Relaxed structures from a DFT study of these cases:
- MoO2Cl2 adsorbed on a full inhibitor layer of pivalic acid (bound by tBuCOOH + OH* → C5H9O2* + H2O; 2.8 per nm²) on amorphous SiO2 with 4.1 OH per nm²
- the reaction O-H* + MoO2Cl2 → O-MoO2Cl* + HCl at a full inhibitor layer of pivalic acid (bound by tBuCOOH + OH* → C5H9O2* + H2O; 2.8 per nm²) on amorphous SiO2 with 4.1 OH per nm²
- the reaction [C5H9O2]* + MoO2Cl2 → Cl* + [C5H9O2]MoO2Cl at a full inhibitor layer of pivalic acid (bound by tBuCOOH + OH* → C5H9O2* + H2O; 2.8 per nm²) on amorphous SiO2 with 4.1 OH per nm²
- MoO2Cl2 adsorbed on a full inhibitor layer of pivalic acid (bound by tBuCOOH + OH* → C5H9O2* + H2O; 2.8 per nm²), less one molecule per cell, on amorphous SiO2 with 4.1 OH per nm²
- the reaction O-H* + MoO2Cl2 → O-MoO2Cl* + HCl at a full inhibitor layer of pivalic acid (bound by tBuCOOH + OH* → C5H9O2* + H2O; 2.8 per nm²), less one molecule per cell, on amorphous SiO2 with 4.1 OH per nm²
- the reaction [C5H9O2]* + MoO2Cl2 → Cl* + [C5H9O2]MoO2Cl at a full inhibitor layer of pivalic acid (bound by tBuCOOH + OH* → C5H9O2* + H2O; 2.8 per nm²), less one molecule per cell, on amorphous SiO2 with 4.1 OH per nm²

They can include metastable forms and reference structures, such as a clean host or a free molecule. Learned potentials proposed many of the starting structures, and made any amorphous part.

A slab (C20ClH43MoO66Si29), relaxed in r2SCAN+rVV10 with the first 34 atoms held:
160
Lattice="12.0481 0 0 -0.1842 12.0409 0 0 0 27.5" pbc="T T F"
H 6.495 8.504 6
H 1.397 2.37 6.221
H 5.891 4.253 6.189
H 11.44 11.547 6.235
O 0.269 11.591 6.618
O 0.771 2.226 6.933
O 8.161 3.645 7.092
H 10.633 4.226 7.212
Si 6.606 3.958 7.436
Si 6.571 8.685 7.449
Si 0.771 0.764 7.654
O 7.192 10.182 7.743
H 2.94 4.14 7.884
Si 9.444 3.98 8.027
O 5.941 2.668 8.148
O 7.549 7.546 8.092
O 5.076 8.57 8.086
O 2.237 0.405 8.21
O 6.488 5.182 8.481
O 9.145 0.083 8.704
O 11.695 0.874 8.784
O 9.067 5.368 8.81
O 3.884 10.753 8.875
O 9.703 2.679 8.951
Si 7.654 6.183 8.968
Si 7.948 10.878 9
Si 3.326 0.06 9.347
Si 10.2 1.178 9.301
Si 4.285 9.267 9.312
O 8.806 9.659 9.647
O 2.968 8.441 9.835
O 6.863 11.426 10.101
O 5.329 9.28 10.562
O 2.308 11.819 10.685
Si 3.005 4.296 9.333
O 3.005 5.892 9.474
O 4.475 1.162 9.658
Si 5.361 2.515 9.668
O 4.376 3.745 9.989
O 1.791 3.601 10.157
O 7.301 6.453 10.517
Si 2.845 7.026 10.581
O 6.52 2.628 10.82
O 10.334 1.102 10.905
Si 9.188 9.466 11.215
O 1.408 6.795 11.303
O 10.677 9.983 11.457
O 11.721 3.285 11.573
O 4.126 7.041 11.59
Si 1.292 3.316 11.676
O 9.006 7.951 11.736
Si 7.099 11.476 11.713
O 9.033 3.159 11.801
Si 10.455 2.355 11.937
Si 4.974 8.403 11.923
Si 7.595 2.432 12.019
Si 7.667 7.069 11.955
Si 1.988 0.295 12.124
O 7.933 0.857 12.076
O 8.163 10.345 12.093
O 1.95 1.926 12.215
O 0.304 11.802 12.255
O 6.403 7.932 12.522
O 1.709 4.573 12.649
Si 11.443 10.584 12.743
O 5.855 11.308 12.74
Si 1.184 6.113 12.763
O 4.011 9.25 12.904
O 7.988 5.897 13.015
O 0.287 9.332 13.247
O 2.768 11.614 13.2
O 10.763 1.783 13.411
O 11.719 6.117 13.372
O 7.09 2.771 13.54
O 1.941 7.173 13.752
O 10.381 11.193 13.824
Si 3.341 10.307 13.947
H 4.576 6.075 13.986
Si 1.149 8.495 14.323
Si 10.311 0.632 14.437
Si 5.91 11.302 14.387
O 9.323 4.194 14.546
Si 8.623 5.629 14.465
H 5.16 4.577 14.735
O 8.781 0.968 14.82
Si 7.423 1.835 14.839
C 4.575 5.482 14.902
Si 11.284 6.549 14.892
O 9.689 6.784 14.873
O 2.262 9.515 14.87
O 7.083 10.317 14.884
O 6.231 0.763 14.951
O 4.499 10.776 14.955
O 1.019 0.093 15.111
H 3.546 5.202 15.128
H 9.547 3.844 15.445
O 0.063 7.877 15.368
O 7.348 5.644 15.547
H 4.316 8.188 15.486
O 6.932 7.821 15.577
C 6.534 6.669 15.748
O 11.08 0.744 15.895
O 11.664 5.381 15.97
C 0.317 0.354 16.058
C 5.123 6.284 16.104
O 9.475 9.488 16.225
O 7.36 2.678 16.253
C 4.286 7.528 16.348
H 3.251 7.23 16.522
Mo 7.832 9.681 16.511
O 1.632 5.064 16.865
H 2.853 0.504 17.049
O 9.409 3.214 16.978
C 0.514 5.479 17
C 8.276 2.85 17.226
H 5.722 4.493 17.17
H 4.64 8.083 17.219
H 2.133 10.871 17.162
C 5.116 5.381 17.341
O 7.713 11.13 17.374
C 0.739 0.284 17.508
H 4.086 5.071 17.526
H 10.624 7.541 17.501
H 1.26 2.398 17.635
C 2.008 11.866 17.591
H 9.911 5.946 17.81
H 11.751 10.333 17.774
H 11.61 2.05 17.986
H 1.04 7.959 18.049
C 0.581 1.686 18.111
H 6.364 1.047 18.168
H 5.486 5.913 18.218
C 10.637 6.678 18.169
C 11.681 11.326 18.225
H 10.639 11.643 18.18
H 5.642 2.659 18.262
C -0.018 6.071 18.302
Cl 7.394 8.325 18.372
C 7.792 2.61 18.647
H 2.319 11.837 18.636
C 6.394 2.001 18.696
H 8.811 0.691 18.827
C 0.985 7.136 18.765
H 7.202 4.71 18.903
H 1.981 6.709 18.882
H 11.289 4.146 19.004
H 10.302 7.026 19.148
H 0.815 1.65 19.178
C 8.796 1.662 19.321
H 9.8 2.085 19.308
C -0.051 4.916 19.317
H -0.067 11.252 19.272
C 7.841 3.965 19.375
H 8.86 4.351 19.399
H 0.934 4.462 19.422
H 6.126 1.82 19.739
H 0.66 7.542 19.725
H 11.681 5.304 20.287
H 8.493 1.517 20.359
H 7.499 3.822 20.402

A slab (C20Cl2H44MoO66Si29), relaxed in r2SCAN+rVV10 with the first 34 atoms held:
162
Lattice="12.0481 0 0 -0.1842 12.0409 0 0 0 27.5" pbc="T T F"
H 6.495 8.504 6
H 1.397 2.37 6.221
H 5.891 4.253 6.189
H 11.44 11.547 6.235
O 0.269 11.591 6.618
O 0.771 2.226 6.933
O 8.161 3.645 7.092
H 10.633 4.226 7.212
Si 6.606 3.958 7.436
Si 6.571 8.685 7.449
Si 0.771 0.764 7.654
O 7.192 10.182 7.743
H 2.94 4.14 7.884
Si 9.444 3.98 8.027
O 5.941 2.668 8.148
O 7.549 7.546 8.092
O 5.076 8.57 8.086
O 2.237 0.405 8.21
O 6.488 5.182 8.481
O 9.145 0.083 8.704
O 11.695 0.874 8.784
O 9.067 5.368 8.81
O 3.884 10.753 8.875
O 9.703 2.679 8.951
Si 7.654 6.183 8.968
Si 7.948 10.878 9
Si 3.326 0.06 9.347
Si 10.2 1.178 9.301
Si 4.285 9.267 9.312
O 8.806 9.659 9.647
O 2.968 8.441 9.835
O 6.863 11.426 10.101
O 5.329 9.28 10.562
O 2.308 11.819 10.685
Si 3.009 4.296 9.335
O 3.006 5.892 9.473
O 4.475 1.163 9.658
Si 5.363 2.515 9.664
O 4.38 3.745 9.989
O 1.801 3.6 10.166
O 7.291 6.467 10.507
Si 2.848 7.025 10.582
O 6.542 2.628 10.789
O 10.328 1.092 10.907
Si 9.18 9.474 11.22
O 1.407 6.792 11.298
O 10.66 10.005 11.49
O 11.736 3.249 11.576
O 4.131 7.035 11.588
Si 1.305 3.305 11.684
O 8.996 7.962 11.74
Si 7.084 11.498 11.704
O 9.053 3.161 11.807
Si 10.461 2.338 11.948
Si 4.979 8.396 11.923
Si 7.602 2.45 12.003
Si 7.662 7.06 11.951
Si 1.993 0.288 12.133
O 7.932 0.869 12.082
O 8.143 10.353 12.106
O 1.982 1.924 12.226
O 0.285 11.853 12.278
O 6.412 7.941 12.527
O 1.682 4.573 12.66
O 5.818 11.336 12.692
Si 1.154 6.113 12.755
Si 11.431 10.627 12.768
O 4.015 9.246 12.893
O 7.991 5.866 12.974
O 2.733 11.581 13.228
O 11.673 6.124 13.335
O 0.321 9.403 13.255
O 10.751 1.792 13.44
O 7.067 2.825 13.493
O 1.898 7.165 13.755
O 10.329 11.218 13.835
Si 3.362 10.282 13.962
Si 1.143 8.51 14.324
H 7.871 10.217 14.268
Si 5.919 11.344 14.344
Si 10.26 0.661 14.476
Si 8.476 5.755 14.509
O 8.739 1.06 14.839
Si 7.357 1.905 14.81
O 9.122 4.313 14.769
Si 11.19 6.625 14.815
H 4.741 6.847 14.835
O 9.61 6.891 14.787
O 6.169 0.824 14.869
O 2.316 9.45 14.89
O 7.149 10.446 14.861
O 4.538 10.772 14.939
O 7.095 6.106 15.349
O -0.01 7.924 15.313
O 0.738 11.901 15.278
H 9.273 3.981 15.689
H 4.432 5.332 15.695
C 4.472 6.419 15.801
O 11.007 0.684 15.949
O 11.677 5.428 15.878
H 5.998 8.762 16.013
H 3.472 6.776 16.057
C 0.157 0.089 16.185
O 7.228 2.771 16.195
H 2.055 4.84 16.516
C 6.849 6.363 16.635
H 1.069 3.389 16.707
C 5.438 6.845 16.903
C 5.546 8.381 16.927
H 4.538 8.795 17.011
H 1.473 10.058 17.123
O 9.192 3.204 17.166
C 1.546 4.209 17.246
C 11.529 5.62 17.188
C 8.07 2.758 17.267
Cl 9.145 8.882 17.346
H 11.795 9.681 17.343
H 2.507 0.381 17.371
H 6.364 0.581 17.463
O 7.717 6.257 17.482
O 10.6 6.32 17.572
C 0.256 11.786 17.64
C 0.58 10.285 17.705
H 6.145 8.723 17.772
H 8.035 0.143 17.869
H 2.3 3.792 17.916
H 5.472 2.899 17.991
H 1.682 6.869 18.027
C 1.683 0.541 18.068
H 1.467 1.608 18.123
C 0.537 5.005 18.069
C 7.149 0.683 18.213
H 4.699 5.284 18.226
C 4.955 6.344 18.264
H 10.259 11.49 18.305
C 11.309 0.065 18.55
H 11.028 1.114 18.466
C 7.461 2.162 18.513
H 4.058 6.9 18.542
H 11.354 3.305 18.644
H 0.759 10.014 18.748
C 6.164 2.919 18.833
C 1.236 6.192 18.761
H 5.705 6.502 19.037
H 1.993 0.205 19.059
H 6.807 0.207 19.134
H 6.384 3.955 19.096
C 11.909 4.114 19.119
Mo 9.26 7.248 19.112
H 2.034 5.8 19.393
H 0.54 6.756 19.38
H 9.327 1.69 19.518
H 11.402 11.901 19.586
C 8.43 2.283 19.684
H 5.682 2.443 19.689
H 11.214 4.68 19.737
O 9.08 5.655 19.661
H 8.72 3.321 19.847
H 0.633 3.684 19.76
O 10.587 7.833 19.957
Cl 7.546 8.253 20.253
H 7.942 1.909 20.586

A slab (C15ClH35O62Si29), relaxed in r2SCAN+rVV10 with the first 34 atoms held:
142
Lattice="12.0481 0 0 -0.1842 12.0409 0 0 0 27.5" pbc="T T F"
H 6.495 8.504 6
H 1.397 2.37 6.221
H 5.891 4.253 6.189
H 11.44 11.547 6.235
O 0.269 11.591 6.618
O 0.771 2.226 6.933
O 8.161 3.645 7.092
H 10.633 4.226 7.212
Si 6.606 3.958 7.436
Si 6.571 8.685 7.449
Si 0.771 0.764 7.654
O 7.192 10.182 7.743
H 2.94 4.14 7.884
Si 9.444 3.98 8.027
O 5.941 2.668 8.148
O 7.549 7.546 8.092
O 5.076 8.57 8.086
O 2.237 0.405 8.21
O 6.488 5.182 8.481
O 9.145 0.083 8.704
O 11.695 0.874 8.784
O 9.067 5.368 8.81
O 3.884 10.753 8.875
O 9.703 2.679 8.951
Si 7.654 6.183 8.968
Si 7.948 10.878 9
Si 3.326 0.06 9.347
Si 10.2 1.178 9.301
Si 4.285 9.267 9.312
O 8.806 9.659 9.647
O 2.968 8.441 9.835
O 6.863 11.426 10.101
O 5.329 9.28 10.562
O 2.308 11.819 10.685
Si 3.014 4.315 9.333
O 3.049 5.909 9.457
O 4.466 1.161 9.648
Si 5.346 2.511 9.649
O 4.372 3.741 9.988
O 1.799 3.671 10.191
O 7.317 6.363 10.541
Si 2.86 7.028 10.575
O 6.523 2.594 10.759
O 10.301 1.086 10.903
O 1.396 6.812 11.237
Si 9.176 9.466 11.219
O 11.661 3.283 11.441
O 4.129 7.038 11.597
O 9.011 7.922 11.615
O 10.643 10.004 11.558
Si 1.216 3.349 11.668
Si 7.078 11.493 11.707
O 8.982 3.178 11.766
Si 10.404 2.381 11.88
Si 5.015 8.376 11.93
Si 7.554 2.428 11.982
Si 7.733 6.994 11.966
Si 1.978 0.306 12.124
O 7.943 0.86 12.076
O 8.11 10.317 12.105
O 1.9 1.957 12.214
O 0.286 11.84 12.275
O 6.446 7.854 12.514
O 1.439 4.634 12.685
Si 1.028 6.219 12.7
O 5.813 11.371 12.704
Si 11.41 10.656 12.827
O 4.081 9.243 12.926
O 8.246 5.893 13.045
O 11.519 6.488 13.163
O 2.728 11.578 13.205
O 10.738 1.903 13.376
O 6.933 2.8 13.434
O 0.279 9.439 13.392
O 1.873 7.186 13.706
O 10.344 11.356 13.852
Si 3.379 10.293 13.958
H 7.777 10.236 14.217
Si 10.257 0.8 14.443
Si 1.166 8.503 14.38
Cl 9.502 8.643 14.438
Si 5.9 11.406 14.36
Si 10.881 7.136 14.535
Si 8.577 5.408 14.56
O 8.89 3.825 14.671
O 8.723 1.1 14.822
Si 7.356 1.984 14.798
H 4.74 5.548 14.775
O 6.177 0.873 14.89
O 2.344 9.455 14.907
O 7.119 10.485 14.874
O 4.516 10.835 14.95
H 5.648 7.877 15.121
O 0.99 0.078 15.244
H 1.286 3.391 15.204
O 9.957 6.015 15.209
O 7.224 5.911 15.337
O 0.064 7.798 15.382
H 9.276 3.603 15.569
O 11.115 1.077 15.82
C 4.443 5.507 15.824
C 0.416 0.921 15.888
H 3.044 1.673 15.911
H 3.412 5.862 15.897
C 0.854 3.32 16.205
H 11.84 3.564 16.154
H 4.472 4.466 16.156
C 5.327 7.836 16.161
H 4.313 8.231 16.23
O 7.143 2.712 16.273
C 6.763 5.867 16.612
C 5.344 6.398 16.696
H 5.984 8.487 16.74
C 1.079 1.923 16.811
H 1.347 4.062 16.838
C 2.571 1.62 16.893
O 9.212 3.049 17.082
H 2.753 0.622 17.294
C 8.049 2.746 17.272
H 3.051 2.35 17.549
O 7.427 5.45 17.524
H 7.459 0.222 17.792
H 5.503 1.806 17.947
H 11.41 2.094 18.138
C 4.872 6.376 18.146
C 0.423 1.851 18.196
H 3.866 6.795 18.203
H 4.843 5.362 18.543
H 8.999 0.643 18.565
C 7.917 0.764 18.623
H 0.54 0.858 18.634
C 7.527 2.259 18.603
H 5.71 3.436 18.606
C 6.011 2.394 18.711
H 5.53 6.967 18.783
H 0.909 2.571 18.857
H 7.563 0.32 19.555
H 5.688 2.04 19.692
H 9.313 2.909 19.653
C 8.231 3.004 19.735
H 7.977 4.064 19.711
H 7.916 2.587 20.693

A molecule (C5ClH9MoO4), relaxed in r2SCAN+rVV10:
20
C5ClH9MoO4
C 1.006 0.114 1.66
C 0.566 -0.55 0.343
C -0.2 -1.846 0.646
C 1.771 -0.824 -0.553
C -0.381 0.399 -0.329
O -0.132 0.952 -1.449
O -1.5 0.72 0.198
H 0.148 0.318 2.301
H 1.537 1.048 1.474
H 1.681 -0.563 2.185
H 0.466 -2.536 1.166
H -1.066 -1.652 1.278
H -0.539 -2.328 -0.272
H 2.447 -1.511 -0.043
H 1.468 -1.276 -1.497
H 2.316 0.093 -0.778
Mo -1.971 2.024 -1.443
O -2.468 1.458 -2.943
O -1.257 3.53 -1.644
Cl -3.892 2.432 -0.3

A slab (C20H44O64Si29), relaxed in r2SCAN+rVV10 with the first 34 atoms held:
157
Lattice="12.0481 0 0 -0.1842 12.0409 0 0 0 27.5" pbc="T T F"
H 6.495 8.504 6
H 1.397 2.37 6.221
H 5.891 4.253 6.189
H 11.44 11.547 6.235
O 0.269 11.591 6.618
O 0.771 2.226 6.933
O 8.161 3.645 7.092
H 10.633 4.226 7.212
Si 6.606 3.958 7.436
Si 6.571 8.685 7.449
Si 0.771 0.764 7.654
O 7.192 10.182 7.743
H 2.94 4.14 7.884
Si 9.444 3.98 8.027
O 5.941 2.668 8.148
O 7.549 7.546 8.092
O 5.076 8.57 8.086
O 2.237 0.405 8.21
O 6.488 5.182 8.481
O 9.145 0.083 8.704
O 11.695 0.874 8.784
O 9.067 5.368 8.81
O 3.884 10.753 8.875
O 9.703 2.679 8.951
Si 7.654 6.183 8.968
Si 7.948 10.878 9
Si 3.326 0.06 9.347
Si 10.2 1.178 9.301
Si 4.285 9.267 9.312
O 8.806 9.659 9.647
O 2.968 8.441 9.835
O 6.863 11.426 10.101
O 5.329 9.28 10.562
O 2.308 11.819 10.685
Si 3.002 4.304 9.337
O 2.972 5.897 9.494
O 4.47 1.167 9.659
Si 5.355 2.522 9.658
O 4.379 3.756 9.984
O 1.803 3.596 10.17
O 7.307 6.462 10.512
Si 2.83 7.033 10.605
O 6.548 2.635 10.766
O 10.34 1.104 10.907
Si 9.19 9.483 11.218
O 1.402 6.799 11.356
O 10.667 10.025 11.487
O 11.748 3.273 11.586
O 4.128 7.04 11.594
Si 1.318 3.317 11.694
O 9.012 7.973 11.737
Si 7.093 11.505 11.7
O 9.059 3.174 11.786
Si 10.47 2.359 11.938
Si 4.99 8.392 11.923
Si 7.609 2.462 11.973
Si 7.689 7.057 11.954
Si 2.003 0.298 12.133
O 7.937 0.88 12.067
O 8.151 10.36 12.107
O 1.992 1.932 12.229
O 0.296 11.863 12.285
O 6.426 7.929 12.522
O 1.718 4.575 12.675
O 5.832 11.337 12.694
Si 1.181 6.112 12.825
Si 11.437 10.64 12.77
O 4.038 9.252 12.9
O 8.066 5.879 12.975
O 2.759 11.599 13.221
O 0.324 9.413 13.257
O 10.752 1.809 13.429
O 7.053 2.843 13.452
O 11.746 6.064 13.512
O 1.938 7.196 13.786
O 10.33 11.236 13.832
Si 3.382 10.299 13.955
H 7.836 10.186 14.214
Si 1.16 8.538 14.334
Si 5.933 11.352 14.344
Si 10.245 0.684 14.456
Si 8.542 5.746 14.515
O 9.191 4.295 14.748
O 8.725 1.089 14.818
Si 7.342 1.932 14.768
O 6.17 0.834 14.861
O 9.653 6.893 14.85
O 2.321 9.5 14.89
O 7.182 10.474 14.86
O 4.555 10.781 14.942
H 4.726 5.806 15.019
Si 11.238 6.634 14.972
O 0.729 11.991 15.236
O 7.164 6.097 15.335
H 5.673 8.125 15.262
O 0.028 7.983 15.351
H 9.328 3.955 15.661
O 10.986 0.722 15.937
O 7.158 2.829 16.123
C 4.447 5.852 16.072
H 3.47 6.331 16.136
C 0.165 0.197 16.152
O 11.633 5.545 16.163
C 5.482 8.108 16.334
H 4.359 4.832 16.456
H 4.509 8.567 16.519
C 6.837 6.058 16.644
H 6.246 8.717 16.82
C 5.47 6.673 16.872
H 1.756 4.603 17.043
O 9.127 3.053 17.15
H 1.602 10.3 17.109
C 7.952 2.779 17.221
H 2.563 0.593 17.252
C 11.479 6.011 17.447
H 6.844 0.347 17.518
O 7.558 5.573 17.479
H -0.072 9.847 17.479
H 5.239 2.264 17.637
C 0.333 11.996 17.61
H 11.682 3.321 17.674
O 10.766 6.951 17.681
C 0.746 10.521 17.744
H 1.504 1.901 17.804
C 1.736 0.842 17.919
H 2.128 6.131 17.851
C 1.691 5.141 17.989
H 8.413 0.429 18.341
C 7.369 0.743 18.389
H 11.01 1.256 18.422
C 5.144 6.688 18.361
H 10.403 11.583 18.382
C 7.254 2.28 18.466
C 5.779 2.68 18.487
H 5.677 3.765 18.468
C 0.245 5.249 18.474
H 4.187 7.187 18.519
C 11.402 0.248 18.552
C 11.688 3.853 18.626
H 2.29 4.612 18.734
H 5.077 5.682 18.776
H 1.019 10.328 18.784
H 2.053 0.669 18.95
H 5.911 7.228 18.919
H 10.66 3.908 18.98
H 6.916 0.311 19.284
H 0.233 3.282 19.345
H 5.321 2.306 19.405
H 11.737 0.131 19.585
H 9.016 2.461 19.719
C 7.982 2.803 19.701
H 7.976 3.895 19.716
H 0.586 7.005 19.705
C 0.182 5.997 19.803
H 11.203 6.082 20.156
H 7.481 2.437 20.599
H 0.767 5.457 20.55

A slab (C15Cl2H36MoO65Si29), relaxed in r2SCAN+rVV10 with the first 34 atoms held:
148
Lattice="12.0481 0 0 -0.1842 12.0409 0 0 0 27.5" pbc="T T F"
H 6.495 8.504 6
H 1.397 2.37 6.221
H 5.891 4.253 6.189
H 11.44 11.547 6.235
O 0.269 11.591 6.618
O 0.771 2.226 6.933
O 8.161 3.645 7.092
H 10.633 4.226 7.212
Si 6.606 3.958 7.436
Si 6.571 8.685 7.449
Si 0.771 0.764 7.654
O 7.192 10.182 7.743
H 2.94 4.14 7.884
Si 9.444 3.98 8.027
O 5.941 2.668 8.148
O 7.549 7.546 8.092
O 5.076 8.57 8.086
O 2.237 0.405 8.21
O 6.488 5.182 8.481
O 9.145 0.083 8.704
O 11.695 0.874 8.784
O 9.067 5.368 8.81
O 3.884 10.753 8.875
O 9.703 2.679 8.951
Si 7.654 6.183 8.968
Si 7.948 10.878 9
Si 3.326 0.06 9.347
Si 10.2 1.178 9.301
Si 4.285 9.267 9.312
O 8.806 9.659 9.647
O 2.968 8.441 9.835
O 6.863 11.426 10.101
O 5.329 9.28 10.562
O 2.308 11.819 10.685
Si 3.011 4.302 9.334
O 3.006 5.896 9.482
O 4.47 1.164 9.66
Si 5.36 2.515 9.665
O 4.383 3.749 9.987
O 1.802 3.602 10.158
O 7.314 6.457 10.519
Si 2.846 7.029 10.593
O 6.527 2.613 10.804
O 10.343 1.103 10.898
Si 9.192 9.476 11.214
O 1.414 6.798 11.321
O 10.675 10.02 11.46
O 11.732 3.293 11.561
O 4.133 7.043 11.595
Si 1.302 3.331 11.679
O 9.014 7.967 11.736
Si 7.1 11.49 11.707
O 9.037 3.176 11.768
Si 10.456 2.374 11.908
Si 4.984 8.401 11.925
Si 7.607 2.436 12
Si 7.684 7.065 11.962
Si 1.999 0.303 12.127
O 7.958 0.859 12.074
O 8.165 10.353 12.105
O 1.96 1.934 12.218
O 0.308 11.838 12.344
O 6.418 7.937 12.524
O 1.719 4.581 12.656
O 5.853 11.326 12.72
Si 1.188 6.125 12.793
Si 11.434 10.595 12.761
O 4.015 9.27 12.886
O 8.04 5.91 13.018
O 2.744 11.634 13.249
O 0.3 9.364 13.253
O 10.738 1.783 13.37
O 11.738 6.117 13.416
O 7.104 2.776 13.509
O 1.958 7.197 13.762
O 10.348 11.201 13.837
Si 3.365 10.306 13.954
Si 1.15 8.507 14.342
Si 10.321 0.667 14.434
Si 5.945 11.291 14.374
Si 8.607 5.718 14.518
H 7.942 10.225 14.487
O 9.231 4.245 14.668
Si 7.424 1.869 14.826
O 6.268 0.758 14.917
O 8.82 1.033 14.904
O 9.72 6.831 14.89
O 2.27 9.539 14.876
O 7.078 10.28 14.904
O 4.532 10.782 14.946
Si 11.32 6.544 14.967
H 4.8 5.44 15.085
H 4.934 7.942 15.214
O 0.051 7.929 15.37
O 7.258 5.878 15.471
H 9.412 3.943 15.588
O 11.341 0.67 15.736
O 11.709 2.862 15.802
H 2.445 0.783 15.972
H 11.749 4.524 15.975
O 11.778 5.493 16.076
C 11.954 1.762 16.239
O 7.26 2.759 16.185
C 4.737 5.387 16.173
C 4.821 7.885 16.299
H 5.17 4.437 16.49
H 3.681 5.397 16.452
C 6.904 6.652 16.491
H 3.756 7.9 16.531
H 1.22 11.513 16.56
H 5.293 8.758 16.746
C 1.893 0.405 16.837
C 5.428 6.578 16.836
Cl 9.669 9.638 16.808
H 2.16 3.149 16.946
O 7.714 7.371 17.05
O 9.155 3.362 17.198
C 0.88 1.44 17.348
C 8.061 2.849 17.274
H 2.616 0.191 17.626
H 7.475 0.244 17.562
H 5.509 1.812 17.721
C 1.592 2.721 17.774
H 0.885 3.475 18.122
H 11.424 11.975 18.226
H 9.003 0.632 18.381
C 7.918 0.735 18.432
C 5.262 6.518 18.357
C 0.074 0.851 18.518
C 7.495 2.218 18.526
C 5.969 2.304 18.578
H 2.287 2.496 18.586
H 5.626 3.339 18.61
H 4.198 6.443 18.591
Mo 8.434 9.001 18.622
O 6.856 9.58 18.552
H 5.767 5.648 18.781
H 5.656 7.411 18.837
H 11.383 1.57 18.88
H 7.568 0.211 19.323
H 0.753 0.619 19.339
H 5.622 1.806 19.486
H 9.211 2.8 19.725
O 9.159 10.013 19.749
C 8.125 2.869 19.755
H 7.858 3.925 19.82
Cl 8.654 7.041 19.791
H 7.768 2.366 20.654

A slab (C15Cl2H36MoO65Si29), relaxed in r2SCAN+rVV10 with the first 34 atoms held:
148
Lattice="12.0481 0 0 -0.1842 12.0409 0 0 0 27.5" pbc="T T F"
H 6.495 8.504 6
H 1.397 2.37 6.221
H 5.891 4.253 6.189
H 11.44 11.547 6.235
O 0.269 11.591 6.618
O 0.771 2.226 6.933
O 8.161 3.645 7.092
H 10.633 4.226 7.212
Si 6.606 3.958 7.436
Si 6.571 8.685 7.449
Si 0.771 0.764 7.654
O 7.192 10.182 7.743
H 2.94 4.14 7.884
Si 9.444 3.98 8.027
O 5.941 2.668 8.148
O 7.549 7.546 8.092
O 5.076 8.57 8.086
O 2.237 0.405 8.21
O 6.488 5.182 8.481
O 9.145 0.083 8.704
O 11.695 0.874 8.784
O 9.067 5.368 8.81
O 3.884 10.753 8.875
O 9.703 2.679 8.951
Si 7.654 6.183 8.968
Si 7.948 10.878 9
Si 3.326 0.06 9.347
Si 10.2 1.178 9.301
Si 4.285 9.267 9.312
O 8.806 9.659 9.647
O 2.968 8.441 9.835
O 6.863 11.426 10.101
O 5.329 9.28 10.562
O 2.308 11.819 10.685
Si 3.003 4.288 9.333
O 2.953 5.88 9.495
O 4.47 1.167 9.662
Si 5.361 2.52 9.669
O 4.386 3.758 9.985
O 1.806 3.532 10.127
O 7.309 6.447 10.524
Si 2.832 7.028 10.596
O 6.528 2.614 10.814
O 10.343 1.099 10.903
Si 9.206 9.47 11.21
O 1.411 6.819 11.354
O 10.691 10.002 11.477
O 11.745 3.276 11.57
O 4.144 7.032 11.566
Si 1.319 3.305 11.661
O 9.007 7.963 11.723
Si 7.104 11.484 11.7
O 9.042 3.173 11.785
Si 10.461 2.368 11.916
Si 4.967 8.399 11.915
Si 7.607 2.434 12.014
Si 7.658 7.088 11.957
Si 2.019 0.283 12.143
O 7.949 0.853 12.08
O 8.18 10.354 12.102
O 1.963 1.913 12.228
O 0.337 11.798 12.384
O 6.413 7.989 12.511
O 1.767 4.571 12.586
O 5.848 11.282 12.694
Si 1.233 6.099 12.816
Si 11.436 10.572 12.792
O 3.976 9.247 12.865
O 7.959 5.981 13.08
O 0.257 9.326 13.328
O 2.784 11.627 13.26
O 10.725 1.803 13.399
O 7.125 2.767 13.529
O 11.804 6.028 13.483
O 1.994 7.2 13.765
O 10.333 11.207 13.836
Si 3.375 10.28 13.96
Cl 4.864 4.985 14.071
H 7.866 10.102 14.172
Si 5.963 11.257 14.341
Si 10.283 0.665 14.438
Si 1.169 8.48 14.382
Si 8.477 6.021 14.608
O 9.758 7.002 14.731
Si 7.379 1.846 14.845
O 7.208 10.354 14.832
O 6.228 0.725 14.883
O 8.785 1.032 14.91
O 2.271 9.543 14.892
O 4.584 10.685 14.94
Si 11.298 6.535 14.974
O 8.855 4.533 15.053
O 2.185 4.66 15.391
O 0.114 7.852 15.428
O 7.307 6.708 15.548
H 2.109 2.16 15.648
O 11.313 0.661 15.734
H 1.853 0.41 15.828
H 8.838 4.34 16.018
Mo 3.696 5.061 16.025
H 11.271 4.538 16.117
O 7.15 2.7 16.206
O 11.475 5.487 16.167
O 10.963 2.787 16.291
C 1.985 1.348 16.367
C 11.621 1.778 16.425
C 6.738 6.526 16.734
O 5.733 5.845 16.849
H 9.087 8.082 16.923
H 6.838 9.194 16.884
H 2.898 1.284 16.961
O 4.041 3.764 17.035
Cl 3.057 6.952 17.155
H 8.22 0.232 17.33
C 0.79 1.61 17.304
H 5.769 0.877 17.388
C 7.683 2.919 17.418
H 1.098 3.753 17.479
O 8.384 3.891 17.603
H 0.273 11.52 17.653
H 9.336 6.538 17.76
C 8.811 7.496 17.799
C 6.596 8.684 17.816
C 7.299 7.311 17.901
H 5.512 8.576 17.894
C 0.995 2.88 18.123
C 0.596 0.396 18.225
C 8.367 0.742 18.284
H 9.395 1.108 18.332
C 5.931 1.36 18.351
C 7.36 1.893 18.487
H 5.201 2.163 18.453
H 1.9 2.788 18.724
H 9.16 8.028 18.686
H 6.945 9.296 18.651
H 1.487 0.283 18.845
H 0.146 3.056 18.788
H 11.788 0.531 18.888
H 8.224 0.012 19.083
H 5.756 0.625 19.139
C 6.925 6.616 19.21
H 7.418 5.645 19.284
H 5.848 6.471 19.287
C 7.567 2.524 19.863
H 8.581 2.907 19.976
H 6.871 3.349 20.019
H 7.255 7.234 20.046
H 7.386 1.774 20.634
